Relaxed structures from a DFT study of Al on Si's site at the threading edge (a-type) dislocation in SiC (P63mc)

They can include metastable forms and reference structures, such as a clean host or a free molecule. Learned potentials proposed many of the starting structures, and made any amorphous part.

The defect in the perfect supercell (AlC240Si239, charge +1), relaxed in r2SCAN:
480
Lattice="15.3883 -15.992 0 15.3883 15.992 0 0 0 10.0766" pbc="T T T"
Si 12.305 -10.653 0
Si 18.469 -10.653 0
Si 7.694 -7.993 -0.001
Si 10.77 -7.991 -0.001
Si 20.004 -7.991 -0.001
Si 23.081 -7.993 -0.001
Si 21.54 -5.327 -0.001
Si 24.607 0.004 -0.001
Si 20.001 2.668 -0.001
Si 23.077 2.667 -0.001
Si 6.157 5.334 -0.001
Si 15.387 5.334 -0.001
Si 18.465 5.333 -0.001
Si 21.542 5.333 -0.001
Si 24.618 5.334 -0.001
Si 10.768 7.997 -0.001
Si 13.848 7.999 -0.001
Si 16.928 7.999 -0.001
Si 20.007 7.997 -0.001
Si 12.303 10.661 0.001
Si 15.387 10.667 0
Si 18.472 10.661 0
C 13.847 -13.328 1.887
C 16.927 -13.327 1.887
C 12.307 -10.66 1.888
C 15.387 -10.662 1.886
C 18.467 -10.659 1.888
C 7.693 -7.995 1.887
C 10.77 -7.995 1.887
C 13.848 -7.996 1.887
C 16.926 -7.996 1.887
C 20.004 -7.995 1.887
C 6.156 -5.33 1.886
C 9.233 -5.33 1.887
C 12.31 -5.331 1.887
C 15.387 -5.331 1.887
C 18.464 -5.331 1.887
C 21.541 -5.33 1.887
C 24.619 -5.33 1.887
C 4.619 -2.664 1.885
C 7.697 -2.665 1.886
C 10.773 -2.665 1.886
C 13.849 -2.665 1.887
C 16.925 -2.665 1.887
C 20.001 -2.665 1.887
C 23.078 -2.665 1.887
C 26.156 -2.664 1.885
C 3.081 0.001 1.886
C 6.161 0 1.887
C 9.237 0.001 1.886
C 12.312 0 1.887
C 15.387 0 1.887
C 18.463 0.001 1.887
C 21.538 0.001 1.887
C 24.614 0 1.887
C 27.695 0.001 1.886
C 4.62 2.666 1.887
C 7.697 2.666 1.887
C 10.773 2.666 1.886
C 13.849 2.666 1.887
C 16.925 2.666 1.887
C 20.001 2.666 1.887
C 23.078 2.666 1.887
C 26.155 2.666 1.887
C 6.157 5.332 1.887
C 9.234 5.332 1.887
C 12.311 5.332 1.887
C 15.387 5.332 1.887
C 18.464 5.332 1.887
C 21.541 5.331 1.887
C 24.618 5.332 1.887
C 7.694 7.997 1.887
C 10.771 7.997 1.887
C 13.849 7.998 1.887
C 16.927 7.998 1.887
C 20.005 7.997 1.887
C 12.307 10.661 1.887
C 15.388 10.663 1.887
C 18.468 10.661 1.887
C 13.847 13.329 1.887
C 16.928 13.328 1.887
C -0.001 -0.001 1.968
Si 15.387 -14.224 2.53
Si 13.847 -11.551 2.518
Si 16.927 -11.551 2.518
Si 9.231 -8.883 2.519
Si 12.309 -8.882 2.52
Si 15.387 -8.884 2.519
Si 18.465 -8.882 2.52
Si 21.543 -8.883 2.519
Si 7.695 -6.217 2.518
Si 10.771 -6.217 2.519
Si 13.849 -6.218 2.519
Si 16.925 -6.218 2.519
Si 20.003 -6.217 2.519
Si 23.08 -6.217 2.519
Si 6.157 -3.551 2.517
Si 9.235 -3.552 2.518
Si 12.311 -3.553 2.518
Si 15.387 -3.553 2.519
Si 18.463 -3.552 2.519
Si 21.54 -3.552 2.519
Si 24.618 -3.551 2.518
Si 1.53 -0.877 2.528
Si 4.618 -0.884 2.516
Si 7.698 -0.887 2.518
Si 10.774 -0.887 2.518
Si 13.85 -0.887 2.518
Si 16.925 -0.887 2.518
Si 20.001 -0.887 2.519
Si 23.077 -0.887 2.519
Si 26.157 -0.884 2.516
Si 29.245 -0.877 2.529
Si 3.078 1.778 2.518
Si 6.158 1.778 2.518
Si 9.235 1.778 2.518
Si 12.311 1.778 2.518
Si 15.387 1.778 2.518
Si 18.463 1.778 2.518
Si 21.54 1.778 2.519
Si 24.617 1.778 2.519
Si 27.697 1.778 2.518
Si 4.617 4.444 2.519
Si 7.695 4.444 2.518
Si 10.772 4.444 2.518
Si 13.849 4.444 2.518
Si 16.926 4.444 2.518
Si 20.003 4.444 2.519
Si 23.079 4.443 2.519
Si 26.157 4.443 2.519
Si 9.232 7.109 2.519
Si 12.31 7.11 2.518
Si 15.388 7.11 2.518
Si 18.465 7.109 2.518
Si 21.543 7.109 2.519
Si 10.769 9.775 2.519
Si 13.848 9.777 2.518
Si 16.927 9.777 2.518
Si 20.006 9.775 2.519
Si 12.309 12.444 2.516
Si 15.388 12.446 2.517
Si 18.466 12.443 2.516
C 15.388 -14.204 4.426
C 13.847 -11.546 4.411
C 16.928 -11.546 4.411
C 9.232 -8.884 4.413
C 12.309 -8.883 4.413
C 15.387 -8.884 4.412
C 18.466 -8.883 4.413
C 21.543 -8.884 4.413
C 7.695 -6.219 4.412
C 10.772 -6.219 4.412
C 13.849 -6.22 4.412
C 16.926 -6.22 4.413
C 20.003 -6.219 4.413
C 23.08 -6.219 4.412
C 6.159 -3.554 4.411
C 9.235 -3.554 4.412
C 12.311 -3.555 4.412
C 15.387 -3.555 4.412
C 18.463 -3.554 4.412
C 21.54 -3.554 4.412
C 24.616 -3.554 4.412
C 1.548 -0.891 4.425
C 4.623 -0.889 4.409
C 7.698 -0.889 4.412
C 10.774 -0.889 4.412
C 13.85 -0.889 4.412
C 16.925 -0.889 4.412
C 20.001 -0.889 4.412
C 23.076 -0.888 4.412
C 26.152 -0.888 4.41
C 29.227 -0.891 4.425
C 3.079 1.778 4.412
C 6.158 1.777 4.412
C 9.235 1.777 4.412
C 12.311 1.777 4.412
C 15.387 1.777 4.412
C 18.464 1.777 4.412
C 21.54 1.777 4.413
C 24.617 1.777 4.413
C 27.696 1.778 4.413
C 4.617 4.443 4.413
C 7.695 4.443 4.412
C 10.772 4.443 4.412
C 13.849 4.443 4.412
C 16.926 4.443 4.412
C 20.003 4.443 4.412
C 23.08 4.442 4.413
C 26.157 4.443 4.413
C 9.232 7.108 4.412
C 12.31 7.109 4.412
C 15.387 7.109 4.412
C 18.465 7.108 4.412
C 21.543 7.108 4.412
C 10.769 9.773 4.412
C 13.848 9.775 4.412
C 16.927 9.774 4.412
C 20.006 9.773 4.412
C 12.305 12.438 4.41
C 15.387 12.441 4.412
C 18.47 12.437 4.41
Si 13.848 -13.326 5.041
Si 16.927 -13.326 5.041
Si 12.308 -10.663 5.038
Si 15.387 -10.664 5.038
Si 18.466 -10.663 5.038
Si 7.693 -7.997 5.037
Si 10.77 -7.997 5.038
Si 13.848 -7.998 5.038
Si 16.927 -7.998 5.038
Si 20.005 -7.996 5.038
Si 6.156 -5.331 5.036
Si 9.233 -5.331 5.037
Si 12.31 -5.332 5.037
Si 15.387 -5.332 5.038
Si 18.465 -5.331 5.038
Si 21.542 -5.331 5.037
Si 24.619 -5.33 5.037
Si 4.619 -2.666 5.035
Si 7.696 -2.666 5.036
Si 10.773 -2.666 5.037
Si 13.849 -2.666 5.037
Si 16.925 -2.666 5.037
Si 20.002 -2.666 5.037
Si 23.079 -2.666 5.037
Si 26.156 -2.665 5.035
Si -0.001 -0.002 5.043
Si 3.082 -0.004 5.039
Si 6.159 -0.001 5.036
Si 9.236 -0.001 5.037
Si 12.312 -0.001 5.037
Si 15.387 -0.001 5.037
Si 18.463 -0.001 5.037
Si 21.539 -0.001 5.037
Si 24.616 -0.001 5.037
Si 27.693 -0.004 5.04
Si 4.617 2.663 5.038
Si 7.696 2.664 5.037
Si 10.773 2.665 5.036
Si 13.849 2.665 5.036
Si 16.925 2.665 5.037
Si 20.002 2.665 5.037
Si 23.079 2.664 5.037
Si 26.158 2.663 5.039
Si 6.156 5.33 5.037
Si 9.234 5.33 5.037
Si 12.311 5.331 5.036
Si 15.388 5.331 5.036
Si 18.464 5.331 5.036
Si 21.541 5.33 5.037
Si 24.619 5.33 5.038
Si 7.694 7.996 5.037
Si 10.771 7.996 5.036
Si 13.849 7.997 5.036
Si 16.926 7.997 5.036
Si 20.004 7.996 5.036
Si 12.308 10.662 5.035
Si 15.388 10.665 5.036
Si 18.467 10.662 5.035
Si 13.844 13.327 5.037
Si 16.931 13.326 5.037
C 15.388 -15.989 6.934
C 13.845 -13.319 6.922
C 16.93 -13.319 6.921
C 12.308 -10.659 6.925
C 15.387 -10.66 6.926
C 18.467 -10.658 6.925
C 7.694 -7.995 6.925
C 10.771 -7.995 6.925
C 13.848 -7.996 6.926
C 16.926 -7.995 6.926
C 20.004 -7.994 6.925
C 6.157 -5.33 6.924
C 9.234 -5.33 6.925
C 12.311 -5.331 6.925
C 15.387 -5.331 6.925
C 18.464 -5.33 6.925
C 21.541 -5.33 6.925
C 24.617 -5.33 6.925
C 4.621 -2.665 6.923
C 7.698 -2.665 6.924
C 10.774 -2.665 6.925
C 13.85 -2.665 6.925
C 16.925 -2.665 6.925
C 20.001 -2.665 6.925
C 23.077 -2.665 6.925
C 26.154 -2.665 6.923
C 3.088 0 6.919
C 6.162 0.001 6.923
C 9.237 0.001 6.924
C 12.312 0.001 6.925
C 15.387 0.001 6.925
C 18.463 0.001 6.925
C 21.538 0.001 6.925
C 24.613 0.001 6.924
C 27.687 0 6.92
C 4.619 2.667 6.926
C 7.697 2.666 6.925
C 10.773 2.666 6.925
C 13.849 2.666 6.925
C 16.925 2.666 6.925
C 20.002 2.666 6.925
C 23.078 2.666 6.925
C 26.156 2.667 6.927
C 6.156 5.332 6.925
C 9.233 5.332 6.925
C 12.31 5.332 6.925
C 15.387 5.332 6.925
C 18.464 5.332 6.925
C 21.542 5.332 6.925
C 24.619 5.332 6.926
C 7.693 7.997 6.925
C 10.77 7.997 6.924
C 13.848 7.998 6.924
C 16.927 7.998 6.924
C 20.005 7.996 6.924
C 12.306 10.661 6.923
C 15.387 10.663 6.925
C 18.468 10.661 6.923
C 13.841 13.324 6.919
C 16.934 13.324 6.918
Si 12.306 -12.439 7.562
Si 15.387 -12.444 7.559
Si 18.468 -12.439 7.561
Si 10.768 -9.773 7.558
Si 13.847 -9.775 7.558
Si 16.927 -9.775 7.558
Si 20.006 -9.773 7.558
Si 9.232 -7.107 7.557
Si 12.309 -7.108 7.557
Si 15.387 -7.108 7.558
Si 18.465 -7.108 7.558
Si 21.543 -7.107 7.557
Si 4.618 -4.442 7.556
Si 7.695 -4.442 7.556
Si 10.772 -4.442 7.557
Si 13.849 -4.442 7.557
Si 16.926 -4.442 7.557
Si 20.002 -4.442 7.557
Si 23.079 -4.442 7.557
Si 26.157 -4.442 7.556
Si 3.08 -1.777 7.555
Si 6.159 -1.777 7.556
Si 9.236 -1.777 7.556
Si 12.311 -1.777 7.556
Si 15.387 -1.777 7.557
Si 18.463 -1.777 7.557
Si 21.539 -1.777 7.557
Si 24.616 -1.777 7.556
Si 27.695 -1.777 7.556
Si 1.554 0.89 7.567
Si 4.623 0.886 7.56
Si 7.699 0.888 7.556
Si 10.775 0.889 7.556
Si 13.85 0.889 7.556
Si 16.925 0.889 7.557
Si 20 0.889 7.557
Si 23.076 0.888 7.557
Si 26.152 0.886 7.561
Si 29.221 0.89 7.567
Si 6.158 3.553 7.557
Si 9.235 3.554 7.556
Si 12.311 3.554 7.556
Si 15.387 3.554 7.556
Si 18.463 3.554 7.556
Si 21.54 3.554 7.557
Si 24.617 3.553 7.558
Si 7.695 6.219 7.557
Si 10.772 6.219 7.556
Si 13.849 6.22 7.556
Si 16.926 6.219 7.556
Si 20.003 6.219 7.557
Si 23.08 6.219 7.557
Si 9.232 8.885 7.556
Si 12.309 8.884 7.556
Si 15.387 8.885 7.556
Si 18.466 8.884 7.556
Si 21.543 8.884 7.557
Si 13.846 11.549 7.559
Si 16.929 11.548 7.559
Si 15.387 14.199 7.563
C 4.62 -4.441 9.45
C 26.155 -4.441 9.45
C 3.081 -1.775 9.448
C 6.161 -1.776 9.45
C 27.694 -1.774 9.448
C 1.619 0.931 9.419
C 7.705 0.89 9.45
C 29.156 0.931 9.419
C 10.772 6.22 9.45
C 13.849 6.221 9.45
C 12.307 8.882 9.45
C 15.388 8.885 9.45
C 18.468 8.882 9.45
C 15.388 14.122 9.416
C 12.299 -12.422 9.453
C 15.387 -12.439 9.451
C 18.476 -12.422 9.453
C 10.766 -9.767 9.451
C 13.848 -9.771 9.451
C 16.927 -9.771 9.451
C 20.008 -9.767 9.451
C 9.232 -7.105 9.451
C 12.31 -7.106 9.451
C 15.387 -7.106 9.451
C 18.465 -7.106 9.451
C 21.543 -7.105 9.451
C 7.696 -4.441 9.45
C 10.773 -4.441 9.45
C 13.849 -4.441 9.451
C 16.925 -4.441 9.451
C 20.002 -4.441 9.451
C 23.078 -4.441 9.45
C 9.236 -1.776 9.45
C 12.312 -1.775 9.45
C 15.387 -1.775 9.451
C 18.463 -1.775 9.451
C 21.538 -1.775 9.451
C 24.614 -1.775 9.45
C 4.642 0.89 9.452
C 10.777 0.89 9.45
C 13.85 0.89 9.45
C 16.924 0.89 9.45
C 19.998 0.89 9.451
C 23.07 0.89 9.451
C 26.133 0.89 9.453
C 6.161 3.557 9.451
C 9.236 3.556 9.45
C 12.312 3.556 9.45
C 15.387 3.556 9.45
C 18.463 3.556 9.45
C 21.539 3.556 9.451
C 24.614 3.557 9.451
C 7.696 6.222 9.451
C 16.926 6.221 9.45
C 20.003 6.22 9.45
C 23.079 6.221 9.451
C 9.231 8.886 9.45
C 21.544 8.886 9.45
C 13.839 11.537 9.451
C 16.937 11.536 9.45
Al 15.387 -15.981 10.071
Si 13.838 -13.328 10.071
Si 16.936 -13.328 10.07
Si 15.387 -10.663 10.075
Si 13.849 -7.994 10.075
Si 16.926 -7.994 10.075
Si 6.158 -5.327 10.075
Si 9.234 -5.327 10.075
Si 12.311 -5.328 10.075
Si 15.387 -5.328 10.075
Si 18.464 -5.328 10.075
Si 24.617 -5.327 10.075
Si 4.618 -2.659 10.074
Si 7.698 -2.663 10.075
Si 10.774 -2.663 10.075
Si 13.85 -2.663 10.075
Si 16.925 -2.663 10.075
Si 20.001 -2.663 10.075
Si 23.077 -2.662 10.075
Si 26.157 -2.659 10.074
Si 3.085 0.018 10.069
Si 6.168 0.003 10.075
Si 9.239 0.002 10.075
Si 12.313 0.002 10.075
Si 15.387 0.002 10.075
Si 18.462 0.002 10.075
Si 21.536 0.002 10.075
Si 27.69 0.018 10.069
Si 4.621 2.669 10.075
Si 7.698 2.668 10.075
Si 10.774 2.668 10.075
Si 13.85 2.668 10.075
Si 16.925 2.668 10.075
Si 26.154 2.669 10.075
Si 9.233 5.333 10.075
Si 12.31 5.333 10.075
Si 13.852 13.33 10.072
Si 16.923 13.329 10.072
